Relaxed structures: Pm-3m ZrRh3(110) on Pmc21 AlGaN2(100) [wurtzite (11-20)]

4 cells of ZrRh3(110) on 3 of AlGaN2(100), with [1-10] along [010]; the film is strained by −2.0% and −2.7% in the plane and +2.0% along its normal. The learned potential PET-MAD placed the film on the substrate, for up to three pairs of terminations. DFT then relaxed up to 6 Å on each side of the interface, with the rest of the substrate held and the rest of the film rigid, and the same atoms of each slab alone.

The interface (36 Al, 36 Ga, 72 N, 60 Rh and 20 Zr atoms), relaxed in r2SCAN+rVV10:
224
Lattice="0 5.4351 0 -15.2632 0 0 0 0 44.8" pbc="T T F"
N -12.029 1.844 6.528
N -6.941 1.844 6.528
N -1.853 1.844 6.528
N -14.574 3.591 6.528
N -9.486 3.591 6.528
N -4.398 3.591 6.528
Al -10.269 1.993 6.74
Al -5.181 1.993 6.74
Al -0.094 1.993 6.74
Al -12.814 3.441 6.743
Al -7.726 3.441 6.743
Al -2.639 3.441 6.743
Ga -12.71 0.9 8.044
Ga -7.622 0.9 8.044
Ga -2.534 0.9 8.044
Ga -15.253 4.534 8.046
Ga -10.166 4.534 8.046
Ga -5.078 4.534 8.046
N -14.666 0.937 8.096
N -9.578 0.937 8.096
N -4.49 0.937 8.096
N -12.123 4.497 8.098
N -7.035 4.497 8.098
N -1.947 4.497 8.098
Al -15.261 1.819 9.687
N -12.069 1.841 9.662
Al -10.173 1.819 9.687
N -6.981 1.841 9.662
Al -5.085 1.819 9.687
N -1.893 1.841 9.662
N -14.613 3.593 9.662
Al -12.718 3.615 9.688
N -9.526 3.593 9.662
Al -7.63 3.615 9.688
N -4.438 3.593 9.662
Al -2.542 3.615 9.688
N -14.675 0.94 11.24
Ga -12.716 0.913 11.236
N -9.587 0.94 11.24
Ga -7.629 0.913 11.236
N -4.5 0.94 11.24
Ga -2.541 0.913 11.236
Ga -15.26 4.521 11.236
N -12.131 4.494 11.24
Ga -10.172 4.521 11.236
N -7.043 4.494 11.24
Ga -5.084 4.521 11.236
N -1.956 4.494 11.24
Al -10.176 1.816 12.805
Al -5.088 1.816 12.805
Al 0 1.816 12.805
N -12.064 1.854 12.805
N -6.976 1.854 12.805
N -1.889 1.854 12.805
N -14.608 3.581 12.805
Al -12.72 3.619 12.805
N -9.52 3.581 12.805
Al -7.632 3.619 12.805
N -4.433 3.581 12.805
Al -2.544 3.619 12.805
N -14.683 0.944 14.376
Ga -12.722 0.915 14.376
N -9.595 0.944 14.376
Ga -7.634 0.915 14.376
N -4.507 0.944 14.376
Ga -2.546 0.915 14.376
N -12.139 4.491 14.376
Ga -10.178 4.52 14.376
N -7.051 4.491 14.376
Ga -5.09 4.52 14.376
N -1.963 4.491 14.376
Ga -0.002 4.52 14.376
Al -10.176 1.816 15.946
Al -5.088 1.816 15.946
Al 0 1.816 15.946
N -12.064 1.854 15.946
N -6.976 1.854 15.946
N -1.889 1.854 15.946
N -14.608 3.581 15.946
Al -12.72 3.619 15.946
N -9.52 3.581 15.946
Al -7.632 3.619 15.946
N -4.433 3.581 15.946
Al -2.544 3.619 15.946
N -14.683 0.944 17.517
Ga -12.722 0.915 17.517
N -9.595 0.944 17.517
Ga -7.634 0.915 17.517
N -4.507 0.944 17.517
Ga -2.546 0.915 17.517
N -12.139 4.491 17.517
Ga -10.178 4.52 17.517
N -7.051 4.491 17.517
Ga -5.09 4.52 17.517
N -1.963 4.491 17.517
Ga -0.002 4.52 17.517
Al -10.175 1.819 19.078
N -6.981 1.841 19.099
Al -5.091 1.816 19.084
Al 0 1.822 19.097
N -12.067 1.852 19.081
N -1.891 1.85 19.086
N -14.612 3.594 19.099
Al -12.723 3.619 19.084
N -9.523 3.585 19.086
Al -7.632 3.612 19.097
N -4.435 3.583 19.081
Al -2.543 3.616 19.077
Ga -12.73 0.905 20.63
N -9.588 0.938 20.633
Ga -2.549 0.907 20.645
Ga -10.181 4.528 20.645
Ga -5.098 4.529 20.63
N -1.956 4.497 20.633
Ga -7.637 0.894 20.671
N -4.51 0.945 20.658
N -14.682 0.964 20.684
N -12.142 4.489 20.658
N -7.05 4.471 20.684
Ga -0.005 4.54 20.671
Al -10.145 1.835 22.192
Al -5.12 1.84 22.221
N -1.881 1.848 22.21
N -12.022 1.866 22.177
Al -12.751 3.595 22.221
N -9.512 3.586 22.21
N -4.391 3.568 22.177
Al -2.513 3.599 22.192
Al -15.261 1.847 22.286
N -6.995 1.826 22.255
N -14.627 3.609 22.255
Al -7.629 3.587 22.287
Ga -12.656 0.846 23.632
Ga -5.024 4.589 23.633
N -9.527 0.874 23.656
Ga -2.615 0.926 23.737
Ga -10.247 4.508 23.737
N -1.895 4.561 23.657
N -14.58 0.997 23.804
N -4.546 0.978 23.762
N -6.949 4.436 23.805
N -12.177 4.457 23.762
Ga -7.578 0.835 23.86
Ga -15.209 4.599 23.86
Rh -9.668 1.29 25.617
Rh -5.736 1.4 25.565
Rh -13.369 4.031 25.564
Rh -2.036 4.141 25.616
Rh -13.65 1.45 25.731
Rh -6.015 3.98 25.731
Rh -1.988 1.599 25.927
Rh -9.621 3.831 25.926
Zr -3.979 0.01 27.009
Zr -11.612 5.42 27.008
Rh -7.751 2.63 27.131
Rh -11.575 2.667 27.05
Rh -3.942 2.763 27.05
Rh -0.119 2.8 27.132
Zr -7.759 5.431 27.085
Zr -0.128 5.434 27.086
Rh -9.693 1.341 28.514
Rh -5.85 1.345 28.467
Rh -13.481 1.359 28.484
Rh -13.481 4.084 28.468
Rh -5.849 4.071 28.483
Rh -2.061 4.088 28.514
Rh -2.056 1.351 28.577
Rh -9.687 4.079 28.576
Rh -0.135 0 29.885
Zr -11.593 2.71 29.9
Zr -7.761 2.703 29.905
Zr -3.962 2.72 29.9
Zr -0.129 2.727 29.905
Rh -11.592 5.433 29.876
Rh -7.766 5.43 29.884
Rh -3.961 5.431 29.876
Rh -13.494 1.356 31.306
Rh -9.678 1.356 31.306
Rh -5.862 1.356 31.306
Rh -2.047 1.356 31.306
Rh -13.494 4.074 31.306
Rh -9.678 4.074 31.306
Rh -5.862 4.074 31.306
Rh -2.047 4.074 31.306
Rh -11.586 2.715 32.72
Rh -7.77 2.715 32.72
Rh -3.955 2.715 32.72
Rh -0.139 2.715 32.72
Zr -11.586 5.432 32.72
Zr -7.77 5.432 32.72
Zr -3.955 5.432 32.72
Zr -0.139 5.432 32.72
Rh -13.494 1.351 34.119
Rh -9.678 1.351 34.119
Rh -5.862 1.351 34.119
Rh -2.046 1.351 34.119
Rh -13.494 4.075 34.121
Rh -9.678 4.075 34.121
Rh -5.862 4.075 34.121
Rh -2.046 4.075 34.121
Zr -11.586 2.716 35.52
Zr -7.771 2.716 35.52
Zr -3.955 2.716 35.52
Zr -0.139 2.716 35.52
Rh -11.586 5.431 35.56
Rh -7.77 5.431 35.56
Rh -3.954 5.431 35.56
Rh -0.138 5.431 35.56
Rh -13.494 1.356 36.972
Rh -9.678 1.356 36.972
Rh -5.862 1.356 36.972
Rh -2.046 1.356 36.972
Rh -13.493 4.069 36.972
Rh -9.677 4.069 36.972
Rh -5.862 4.069 36.972
Rh -2.046 4.069 36.972
Zr -11.584 5.431 38.212
Zr -7.768 5.431 38.212
Zr -3.953 5.431 38.212
Zr -0.137 5.431 38.212
Rh -11.585 2.71 38.284
Rh -7.769 2.71 38.284
Rh -3.953 2.71 38.284
Rh -0.138 2.71 38.284

The strained slab of Pm-3m ZrRh3(110) alone (60 Rh and 20 Zr atoms), relaxed in r2SCAN+rVV10:
80
Lattice="0 5.4351 0 -15.2632 0 0 0 0 25.6" pbc="T T F"
Rh -13.489 1.366 6.558
Rh -9.673 1.366 6.558
Rh -5.857 1.366 6.558
Rh -2.041 1.366 6.558
Rh -13.488 4.061 6.559
Rh -9.672 4.061 6.559
Rh -5.856 4.061 6.559
Rh -2.041 4.061 6.559
Zr -11.581 5.431 7.827
Zr -7.765 5.431 7.827
Zr -3.95 5.431 7.827
Zr -0.134 5.431 7.827
Rh -11.581 2.714 7.852
Rh -7.765 2.714 7.852
Rh -3.949 2.714 7.852
Rh -0.133 2.714 7.852
Rh -13.489 1.347 9.258
Rh -9.673 1.347 9.258
Rh -5.857 1.347 9.258
Rh -2.041 1.347 9.258
Rh -13.489 4.08 9.258
Rh -9.673 4.08 9.258
Rh -5.857 4.08 9.258
Rh -2.041 4.08 9.258
Rh -11.581 5.431 10.65
Rh -7.765 5.431 10.65
Rh -3.949 5.431 10.65
Rh -0.133 5.431 10.65
Zr -11.581 2.714 10.659
Zr -7.765 2.714 10.659
Zr -3.949 2.714 10.659
Zr -0.134 2.714 10.659
Rh -13.489 1.355 12.059
Rh -9.673 1.355 12.059
Rh -5.857 1.355 12.059
Rh -2.041 1.355 12.059
Rh -13.489 4.072 12.059
Rh -9.673 4.072 12.059
Rh -5.857 4.072 12.059
Rh -2.041 4.072 12.059
Rh -11.581 2.713 13.473
Rh -7.765 2.713 13.473
Rh -3.949 2.713 13.473
Rh -0.133 2.713 13.473
Zr -11.581 5.431 13.473
Zr -7.765 5.431 13.473
Zr -3.949 5.431 13.473
Zr -0.133 5.431 13.473
Rh -13.488 1.35 14.872
Rh -9.672 1.35 14.872
Rh -5.857 1.35 14.872
Rh -2.041 1.35 14.872
Rh -13.488 4.074 14.873
Rh -9.673 4.074 14.873
Rh -5.857 4.074 14.873
Rh -2.041 4.074 14.873
Zr -11.581 2.714 16.273
Zr -7.765 2.714 16.273
Zr -3.949 2.714 16.273
Zr -0.134 2.714 16.273
Rh -11.58 5.43 16.313
Rh -7.764 5.43 16.313
Rh -3.949 5.43 16.313
Rh -0.133 5.43 16.313
Rh -13.488 1.354 17.725
Rh -9.672 1.354 17.725
Rh -5.857 1.354 17.725
Rh -2.041 1.354 17.725
Rh -13.488 4.067 17.724
Rh -9.672 4.067 17.724
Rh -5.856 4.067 17.724
Rh -2.04 4.067 17.724
Rh -11.58 2.709 19.037
Rh -7.764 2.709 19.037
Rh -3.948 2.709 19.037
Rh -0.132 2.709 19.037
Zr -11.579 5.43 18.964
Zr -7.763 5.43 18.964
Zr -3.947 5.43 18.964
Zr -0.131 5.43 18.964

The interface (36 Al, 36 Ga, 72 N, 60 Rh and 20 Zr atoms), relaxed in r2SCAN+rVV10:
224
Lattice="0 5.4351 0 -15.2632 0 0 0 0 44.8" pbc="T T F"
N -14.648 0.947 6.547
N -9.56 0.947 6.547
N -4.472 0.947 6.547
N -12.105 4.485 6.547
N -7.017 4.485 6.547
N -1.93 4.485 6.547
Ga -12.839 0.736 6.727
Ga -7.752 0.736 6.727
Ga -2.664 0.736 6.727
Ga -10.296 4.695 6.727
Ga -5.208 4.695 6.727
Ga -0.12 4.695 6.727
Al -15.259 1.836 8.055
N -12.06 1.845 8.08
Al -10.171 1.836 8.055
N -6.972 1.845 8.08
Al -5.084 1.836 8.055
N -1.884 1.845 8.08
N -14.607 3.588 8.081
Al -12.718 3.597 8.054
N -9.519 3.588 8.081
Al -7.631 3.597 8.054
N -4.431 3.588 8.081
Al -2.543 3.597 8.054
Ga -12.723 0.906 9.68
Ga -7.635 0.906 9.68
Ga -2.547 0.906 9.68
N -14.685 0.953 9.657
N -9.597 0.953 9.657
N -4.509 0.953 9.657
N -12.142 4.481 9.656
Ga -10.18 4.528 9.681
N -7.054 4.481 9.656
Ga -5.092 4.528 9.681
N -1.966 4.481 9.656
Ga -0.004 4.528 9.681
N -12.069 1.85 11.23
Al -10.177 1.818 11.231
N -6.981 1.85 11.23
Al -5.09 1.818 11.231
N -1.894 1.85 11.23
Al -0.002 1.818 11.231
N -14.614 3.585 11.23
Al -12.722 3.617 11.231
N -9.526 3.585 11.23
Al -7.634 3.617 11.231
N -4.438 3.585 11.23
Al -2.546 3.617 11.231
N -14.683 0.944 12.799
Ga -12.722 0.915 12.799
N -9.595 0.944 12.799
Ga -7.634 0.915 12.799
N -4.507 0.944 12.799
Ga -2.546 0.915 12.799
N -12.139 4.491 12.799
Ga -10.178 4.52 12.799
N -7.051 4.491 12.799
Ga -5.09 4.52 12.799
N -1.963 4.491 12.799
Ga -0.002 4.52 12.799
Al -10.176 1.816 14.37
Al -5.088 1.816 14.37
Al 0 1.816 14.37
N -12.064 1.854 14.37
N -6.976 1.854 14.37
N -1.889 1.854 14.37
N -14.608 3.581 14.37
Al -12.72 3.619 14.37
N -9.52 3.581 14.37
Al -7.632 3.619 14.37
N -4.433 3.581 14.37
Al -2.544 3.619 14.37
N -14.683 0.944 15.941
Ga -12.722 0.915 15.941
N -9.595 0.944 15.941
Ga -7.634 0.915 15.941
N -4.507 0.944 15.941
Ga -2.546 0.915 15.941
N -12.139 4.491 15.941
Ga -10.178 4.52 15.941
N -7.051 4.491 15.941
Ga -5.09 4.52 15.941
N -1.963 4.491 15.941
Ga -0.002 4.52 15.941
Al -10.176 1.816 17.511
Al -5.088 1.816 17.511
Al 0 1.816 17.511
N -12.064 1.854 17.511
N -6.976 1.854 17.511
N -1.889 1.854 17.511
N -14.608 3.581 17.511
Al -12.72 3.619 17.511
N -9.52 3.581 17.511
Al -7.632 3.619 17.511
N -4.433 3.581 17.511
Al -2.544 3.619 17.511
N -14.677 0.943 19.072
Ga -12.718 0.915 19.076
N -9.589 0.948 19.087
Ga -7.633 0.911 19.079
N -4.5 0.938 19.073
Ga -2.542 0.911 19.093
N -12.132 4.497 19.073
Ga -10.173 4.524 19.093
N -7.045 4.492 19.072
Ga -5.086 4.52 19.076
N -1.957 4.487 19.087
Ga -0.002 4.524 19.079
Al -15.261 1.829 20.629
Al -5.083 1.818 20.636
N -12.058 1.855 20.632
Al -12.715 3.617 20.636
Al -7.63 3.606 20.629
N -4.426 3.58 20.632
Al -10.171 1.834 20.66
N -6.977 1.838 20.651
N -1.889 1.829 20.678
N -14.608 3.597 20.651
N -9.52 3.606 20.678
Al -2.539 3.6 20.66
Ga -12.69 0.895 22.2
Ga -7.648 0.873 22.224
N -4.493 0.939 22.199
N -14.631 0.951 22.177
N -9.59 0.965 22.24
N -12.124 4.496 22.199
N -7 4.484 22.176
Ga -5.059 4.54 22.2
N -1.958 4.47 22.24
Ga -0.017 4.562 22.224
Ga -2.542 0.877 22.286
Ga -10.173 4.558 22.285
Al -15.221 1.92 23.633
Al -7.589 3.515 23.633
Al -5.142 1.829 23.719
N -12 1.907 23.667
N -4.369 3.528 23.667
Al -12.773 3.606 23.72
N -7.006 1.782 23.779
N -1.796 1.799 23.793
Al -10.128 1.911 23.806
Al -2.496 3.524 23.806
N -9.428 3.636 23.793
N -14.637 3.653 23.779
Rh -8.254 1.336 25.55
Rh -0.622 4.098 25.55
Rh -12.203 1.446 25.626
Rh -4.571 3.988 25.626
Rh -0.905 1.256 25.727
Rh -8.538 4.178 25.727
Rh -4.543 1.1 25.911
Rh -12.174 4.334 25.911
Zr -14.148 2.726 27.016
Zr -6.517 2.708 27.016
Rh -14.118 0.046 27.059
Rh -10.291 0.09 27.115
Zr -10.298 2.728 27.079
Zr -2.667 2.705 27.078
Rh -2.66 5.344 27.114
Rh -6.487 5.387 27.059
Rh -12.233 1.373 28.509
Rh -8.396 1.37 28.464
Rh -0.764 1.354 28.484
Rh -8.395 4.08 28.484
Rh -4.601 4.06 28.508
Rh -0.764 4.063 28.463
Rh -4.596 1.362 28.572
Rh -12.228 4.071 28.573
Zr -14.135 0.004 29.898
Zr -10.303 0.011 29.9
Rh -14.133 2.715 29.874
Rh -10.308 2.718 29.882
Rh -6.501 2.718 29.874
Rh -2.677 2.715 29.881
Zr -6.503 5.43 29.898
Zr -2.671 5.423 29.9
Rh -12.219 1.358 31.302
Rh -8.403 1.358 31.302
Rh -4.587 1.358 31.302
Rh -0.771 1.358 31.302
Rh -12.219 4.075 31.302
Rh -8.403 4.075 31.302
Rh -4.587 4.075 31.302
Rh -0.771 4.075 31.302
Zr -14.127 2.717 32.717
Zr -10.311 2.717 32.717
Zr -6.495 2.717 32.717
Zr -2.679 2.717 32.717
Rh -14.127 5.434 32.717
Rh -10.311 5.434 32.717
Rh -6.495 5.434 32.717
Rh -2.679 5.434 32.717
Rh -12.219 1.36 34.117
Rh -8.403 1.36 34.117
Rh -4.587 1.36 34.117
Rh -0.771 1.36 34.117
Rh -12.218 4.071 34.115
Rh -8.403 4.071 34.115
Rh -4.587 4.071 34.115
Rh -0.771 4.071 34.115
Zr -14.127 0 35.517
Zr -10.311 0 35.517
Zr -6.495 0 35.517
Zr -2.679 0 35.517
Rh -14.126 2.716 35.556
Rh -10.31 2.716 35.556
Rh -6.495 2.716 35.556
Rh -2.679 2.716 35.556
Rh -12.218 1.353 36.968
Rh -8.402 1.353 36.968
Rh -4.586 1.353 36.968
Rh -0.77 1.353 36.968
Rh -12.218 4.075 36.968
Rh -8.403 4.075 36.968
Rh -4.587 4.075 36.968
Rh -0.771 4.075 36.968
Zr -14.125 2.716 38.208
Zr -10.309 2.716 38.208
Zr -6.493 2.716 38.208
Zr -2.677 2.716 38.208
Rh -14.126 5.429 38.28
Rh -10.31 5.429 38.28
Rh -6.494 5.429 38.28
Rh -2.678 5.429 38.28

The interface (36 Al, 36 Ga, 72 N, 60 Rh and 20 Zr atoms), relaxed in r2SCAN+rVV10:
224
Lattice="0 5.4351 0 -15.2632 0 0 0 0 46.08" pbc="T T F"
N -12.029 1.844 7.109
N -6.941 1.844 7.109
N -1.853 1.844 7.109
N -14.574 3.591 7.109
N -9.486 3.591 7.109
N -4.398 3.591 7.109
Al -10.269 1.993 7.321
Al -5.181 1.993 7.321
Al -0.094 1.993 7.321
Al -12.814 3.441 7.324
Al -7.726 3.441 7.324
Al -2.639 3.441 7.324
Ga -12.71 0.9 8.625
Ga -7.622 0.9 8.625
Ga -2.534 0.9 8.625
Ga -15.253 4.534 8.627
Ga -10.166 4.534 8.627
Ga -5.078 4.534 8.627
N -14.666 0.937 8.677
N -9.578 0.937 8.677
N -4.49 0.937 8.677
N -12.123 4.497 8.679
N -7.035 4.497 8.679
N -1.947 4.497 8.679
N -12.069 1.841 10.243
N -6.981 1.841 10.243
N -1.893 1.841 10.243
N -14.613 3.593 10.243
N -9.526 3.593 10.243
N -4.438 3.593 10.243
Al -15.261 1.819 10.268
Al -10.173 1.819 10.268
Al -5.085 1.819 10.268
Al -12.718 3.615 10.269
Al -7.63 3.615 10.269
Al -2.542 3.615 10.269
N -14.675 0.94 11.821
Ga -12.716 0.913 11.817
N -9.587 0.94 11.821
Ga -7.629 0.913 11.817
N -4.5 0.94 11.821
Ga -2.541 0.913 11.817
Ga -15.26 4.521 11.817
N -12.131 4.494 11.821
Ga -10.172 4.521 11.817
N -7.043 4.494 11.821
Ga -5.084 4.521 11.817
N -1.956 4.494 11.821
Al -10.176 1.816 13.386
Al -5.088 1.816 13.386
Al 0 1.816 13.386
N -12.064 1.854 13.386
N -6.976 1.854 13.386
N -1.889 1.854 13.386
N -14.608 3.581 13.386
Al -12.72 3.619 13.386
N -9.52 3.581 13.386
Al -7.632 3.619 13.386
N -4.433 3.581 13.386
Al -2.544 3.619 13.386
N -14.683 0.944 14.957
Ga -12.722 0.915 14.957
N -9.595 0.944 14.957
Ga -7.634 0.915 14.957
N -4.507 0.944 14.957
Ga -2.546 0.915 14.957
N -12.139 4.491 14.957
Ga -10.178 4.52 14.957
N -7.051 4.491 14.957
Ga -5.09 4.52 14.957
N -1.963 4.491 14.957
Ga -0.002 4.52 14.957
Al -10.176 1.816 16.527
Al -5.088 1.816 16.527
Al 0 1.816 16.527
N -12.064 1.854 16.527
N -6.976 1.854 16.527
N -1.889 1.854 16.527
N -14.608 3.581 16.527
Al -12.72 3.619 16.527
N -9.52 3.581 16.527
Al -7.632 3.619 16.527
N -4.433 3.581 16.527
Al -2.544 3.619 16.527
N -14.683 0.944 18.098
Ga -12.722 0.915 18.098
N -9.595 0.944 18.098
Ga -7.634 0.915 18.098
N -4.507 0.944 18.098
Ga -2.546 0.915 18.098
N -12.139 4.491 18.098
Ga -10.178 4.52 18.098
N -7.051 4.491 18.098
Ga -5.09 4.52 18.098
N -1.963 4.491 18.098
Ga -0.002 4.52 18.098
Al -10.176 1.816 19.667
N -6.985 1.848 19.683
Al -5.095 1.807 19.673
Al -0.007 1.818 19.659
N -12.067 1.863 19.663
N -1.897 1.852 19.667
N -14.617 3.587 19.682
Al -12.726 3.628 19.672
N -9.529 3.583 19.666
Al -7.639 3.617 19.659
N -4.436 3.573 19.664
Al -2.545 3.619 19.667
N -14.688 0.939 21.217
Ga -12.735 0.938 21.223
N -9.591 0.933 21.231
N -4.517 0.912 21.242
Ga -2.561 0.912 21.227
N -12.148 4.523 21.241
Ga -10.193 4.523 21.227
N -7.056 4.497 21.218
Ga -5.103 4.497 21.224
N -1.96 4.502 21.232
Ga -7.634 0.915 21.266
Ga -0.003 4.52 21.266
Al -10.168 1.776 22.817
Al -5.077 1.759 22.835
Al -0.033 1.799 22.773
N -12.05 1.913 22.769
N -6.955 1.889 22.835
N -1.913 1.885 22.781
N -14.586 3.546 22.834
N -4.419 3.522 22.769
N -9.544 3.55 22.78
Al -7.664 3.636 22.774
Al -12.709 3.675 22.834
Al -2.537 3.659 22.818
N -9.496 0.8 24.295
N -14.691 0.861 24.258
Ga -12.769 1.094 24.317
Ga -5.139 4.34 24.318
N -7.061 4.574 24.261
N -1.865 4.635 24.296
N -4.509 0.819 24.399
Ga -2.57 1.022 24.403
Ga -10.202 4.412 24.401
N -12.141 4.616 24.396
Ga -7.538 1.081 24.492
Ga -15.169 4.354 24.492
Rh -9.532 2.239 25.771
Rh -1.9 3.196 25.77
Zr -0.195 1.232 26.158
Zr -7.835 4.213 26.163
Rh -12.083 2.351 26.356
Rh -4.45 3.075 26.351
Zr -4.62 0.42 26.534
Zr -12.253 5.006 26.531
Rh -6.894 1.53 27.087
Rh -14.526 3.899 27.086
Rh -2.552 1.466 27.754
Rh -10.186 3.961 27.757
Rh -10.265 1.199 27.946
Rh -2.636 4.228 27.948
Rh -13.903 1.275 28.009
Rh -6.27 4.148 28.005
Rh -0.645 0.014 29.151
Rh -8.274 5.413 29.151
Rh -4.494 0.044 29.33
Zr -8.285 2.662 29.251
Zr -4.487 2.672 29.26
Zr -12.12 2.755 29.261
Zr -0.655 2.765 29.252
Rh -12.123 5.383 29.33
Rh -6.4 1.349 30.668
Rh -14.033 1.35 30.694
Rh -10.192 1.35 30.658
Rh -2.534 1.366 30.654
Rh -14.032 4.079 30.668
Rh -10.165 4.061 30.654
Rh -6.401 4.077 30.693
Rh -2.561 4.077 30.659
Rh -12.106 2.713 32.07
Rh -8.29 2.713 32.07
Rh -4.474 2.713 32.07
Rh -0.658 2.713 32.07
Zr -12.106 5.431 32.07
Zr -8.29 5.431 32.07
Zr -4.474 5.431 32.07
Zr -0.658 5.431 32.07
Rh -14.014 1.355 33.485
Rh -10.198 1.355 33.485
Rh -6.382 1.355 33.485
Rh -2.567 1.355 33.485
Rh -14.014 4.072 33.485
Rh -10.198 4.072 33.485
Rh -6.382 4.072 33.485
Rh -2.567 4.072 33.485
Zr -12.107 2.715 34.881
Zr -8.291 2.715 34.881
Zr -4.475 2.715 34.881
Zr -0.659 2.715 34.881
Rh -12.106 5.432 34.876
Rh -8.29 5.432 34.876
Rh -4.474 5.432 34.876
Rh -0.658 5.432 34.876
Rh -14.013 1.349 36.281
Rh -10.197 1.349 36.281
Rh -6.381 1.349 36.281
Rh -2.565 1.349 36.281
Rh -14.014 4.079 36.28
Rh -10.198 4.079 36.28
Rh -6.382 4.079 36.28
Rh -2.567 4.079 36.28
Rh -12.105 2.715 37.672
Rh -8.29 2.715 37.672
Rh -4.474 2.715 37.672
Rh -0.658 2.715 37.672
Zr -12.107 5.431 37.707
Zr -8.291 5.431 37.707
Zr -4.475 5.431 37.707
Zr -0.659 5.431 37.707
Rh -14.014 1.384 38.977
Rh -10.198 1.384 38.977
Rh -6.382 1.384 38.977
Rh -2.566 1.384 38.977
Rh -14.011 4.042 38.98
Rh -10.195 4.042 38.98
Rh -6.38 4.042 38.98
Rh -2.564 4.042 38.98

The strained slab of Pm-3m ZrRh3(110) alone (60 Rh and 20 Zr atoms), relaxed in r2SCAN+rVV10:
80
Lattice="0 5.4351 0 -15.2632 0 0 0 0 25.6" pbc="T T F"
Rh -12.135 2.715 6.553
Rh -8.319 2.715 6.553
Rh -4.503 2.715 6.553
Rh -0.688 2.715 6.553
Zr -12.135 5.432 6.632
Zr -8.319 5.432 6.632
Zr -4.503 5.432 6.632
Zr -0.687 5.432 6.632
Rh -14.043 1.367 7.836
Rh -10.227 1.367 7.836
Rh -6.411 1.367 7.836
Rh -2.595 1.367 7.836
Rh -14.043 4.062 7.836
Rh -10.227 4.062 7.836
Rh -6.411 4.062 7.836
Rh -2.595 4.062 7.836
Zr -12.135 2.715 9.329
Zr -8.319 2.715 9.329
Zr -4.503 2.715 9.329
Zr -0.687 2.715 9.329
Rh -12.135 5.432 9.278
Rh -8.319 5.432 9.278
Rh -4.503 5.432 9.278
Rh -0.687 5.432 9.278
Rh -14.043 1.352 10.728
Rh -10.227 1.352 10.728
Rh -6.411 1.352 10.728
Rh -2.595 1.352 10.728
Rh -14.043 4.078 10.728
Rh -10.227 4.078 10.728
Rh -6.411 4.078 10.728
Rh -2.595 4.078 10.728
Rh -12.135 2.715 12.128
Rh -8.319 2.715 12.128
Rh -4.503 2.715 12.128
Rh -0.687 2.715 12.128
Zr -12.135 5.432 12.128
Zr -8.319 5.432 12.128
Zr -4.503 5.432 12.128
Zr -0.687 5.432 12.128
Rh -14.043 1.356 13.543
Rh -10.227 1.356 13.543
Rh -6.411 1.356 13.543
Rh -2.595 1.356 13.543
Rh -14.043 4.074 13.543
Rh -10.227 4.074 13.543
Rh -6.411 4.074 13.543
Rh -2.595 4.074 13.543
Zr -12.136 2.717 14.938
Zr -8.32 2.717 14.938
Zr -4.504 2.717 14.938
Zr -0.689 2.717 14.938
Rh -12.135 5.433 14.934
Rh -8.319 5.433 14.934
Rh -4.503 5.433 14.934
Rh -0.687 5.433 14.934
Rh -14.042 1.35 16.339
Rh -10.226 1.35 16.339
Rh -6.41 1.35 16.339
Rh -2.594 1.35 16.339
Rh -14.043 4.08 16.337
Rh -10.227 4.08 16.337
Rh -6.411 4.08 16.337
Rh -2.595 4.08 16.337
Rh -12.134 2.716 17.73
Rh -8.319 2.716 17.73
Rh -4.503 2.716 17.73
Rh -0.687 2.716 17.73
Zr -12.136 5.433 17.764
Zr -8.32 5.433 17.764
Zr -4.504 5.433 17.764
Zr -0.688 5.433 17.764
Rh -14.043 1.385 19.035
Rh -10.227 1.385 19.035
Rh -6.411 1.385 19.035
Rh -2.595 1.385 19.035
Rh -14.04 4.043 19.037
Rh -10.224 4.043 19.037
Rh -6.409 4.043 19.037
Rh -2.593 4.043 19.037
